Relaxed structures: CoAl(110) on W-ended WC(0001) (tungsten carbide structure)

The metal film is strained to fit the substrate, and the learned potential PET-MAD placed it. DFT then relaxed the substrate's upper half and the film's two nearest planes, with the rest of the film rigid.

The substrate's slab alone (33 C and 33 W atoms), relaxed in r2SCAN+rVV10:
66
Lattice="4.36 2.5173 0 -10.1734 12.5863 0 0 0 26.0622" pbc="T T F"
C 1.447 0.84 5.5
C -0.007 3.357 5.5
C 2.9 3.357 5.5
C -4.367 5.874 5.5
C -1.46 5.874 5.5
C 1.447 5.874 5.5
C -5.82 8.392 5.5
C -2.913 8.392 5.5
C -7.273 10.909 5.5
C -4.367 10.909 5.5
C -5.82 13.426 5.5
W -1.456 2.518 6.59
W 1.45 2.518 6.59
W 4.357 2.518 6.59
W -2.91 5.036 6.59
W -0.003 5.036 6.59
W -4.363 7.553 6.59
W -1.456 7.553 6.59
W -5.817 10.07 6.59
W -2.91 10.07 6.59
W -7.27 12.587 6.59
W -4.363 12.587 6.59
C 1.453 0.839 8.089
C 0 3.356 8.089
C 2.907 3.356 8.089
C -4.36 5.874 8.089
C -1.453 5.874 8.089
C 1.453 5.874 8.089
C -5.813 8.391 8.089
C -2.907 8.391 8.089
C -7.267 10.908 8.089
C -4.36 10.908 8.089
C -5.813 13.425 8.089
W -1.454 2.517 9.46
W 1.452 2.517 9.46
W 4.359 2.517 9.46
W -2.908 5.034 9.46
W -0.001 5.034 9.46
W -4.361 7.551 9.46
W -1.454 7.551 9.46
W -5.814 10.069 9.46
W -2.908 10.069 9.46
W -7.268 12.586 9.46
W -4.361 12.586 9.46
C 1.452 0.838 10.905
C -0.002 3.356 10.905
C 2.905 3.356 10.905
C -4.362 5.873 10.905
C -1.455 5.873 10.905
C 1.452 5.873 10.905
C -5.815 8.39 10.905
C -2.908 8.39 10.905
C -7.268 10.908 10.905
C -4.362 10.908 10.905
C -5.815 13.425 10.905
W -1.454 2.517 12.259
W 1.453 2.517 12.259
W 4.359 2.517 12.259
W -2.907 5.034 12.259
W 0 5.034 12.259
W -4.361 7.552 12.259
W -1.454 7.552 12.259
W -5.814 10.069 12.259
W -2.907 10.069 12.259
W -7.267 12.586 12.259
W -4.361 12.586 12.259

The strained film alone (28 Al and 28 Co atoms), relaxed in r2SCAN+rVV10:
56
Lattice="4.36 2.5173 0 -10.1734 12.5863 0 0 0 26.0622" pbc="T T F"
Al 1.013 1.554 14.555
Al -1.686 2.633 14.555
Al -0.025 6.229 14.555
Al -2.724 7.307 14.555
Al -5.423 8.386 14.555
Al -3.762 11.982 14.555
Al -6.461 13.061 14.555
Co 3.195 2.811 14.704
Co 0.496 3.89 14.704
Co -2.204 4.969 14.704
Co -0.543 8.565 14.704
Co -3.242 9.644 14.704
Co -5.941 10.723 14.704
Co -8.64 11.802 14.704
Co -0.337 2.089 16.63
Al 1.842 3.348 16.59
Al -0.857 4.427 16.59
Al -3.556 5.505 16.59
Co 1.324 5.685 16.63
Co -1.375 6.764 16.63
Co -4.074 7.843 16.63
Co -6.773 8.922 16.63
Al -1.895 9.101 16.59
Al -4.594 10.18 16.59
Al -7.293 11.259 16.59
Co -5.112 12.518 16.63
Co -7.811 13.597 16.63
Al -5.632 14.855 16.59
Al 1.013 1.55 18.572
Al -1.686 2.629 18.572
Co 3.193 2.808 18.572
Co 0.494 3.887 18.572
Co -2.205 4.966 18.572
Al -0.025 6.225 18.572
Al -2.724 7.304 18.572
Al -5.423 8.382 18.572
Co -0.544 8.562 18.572
Co -3.243 9.641 18.572
Co -5.942 10.72 18.572
Co -8.641 11.799 18.572
Al -3.762 11.978 18.572
Al -6.461 13.057 18.572
Co -0.336 2.089 20.564
Al 1.844 3.348 20.564
Al -0.855 4.427 20.564
Al -3.554 5.505 20.564
Co 1.325 5.685 20.564
Co -1.374 6.764 20.564
Co -4.073 7.843 20.564
Co -6.772 8.922 20.564
Al -1.893 9.102 20.564
Al -4.592 10.18 20.564
Al -7.292 11.259 20.564
Co -5.112 12.518 20.564
Co -7.811 13.597 20.564
Al -5.63 14.855 20.564
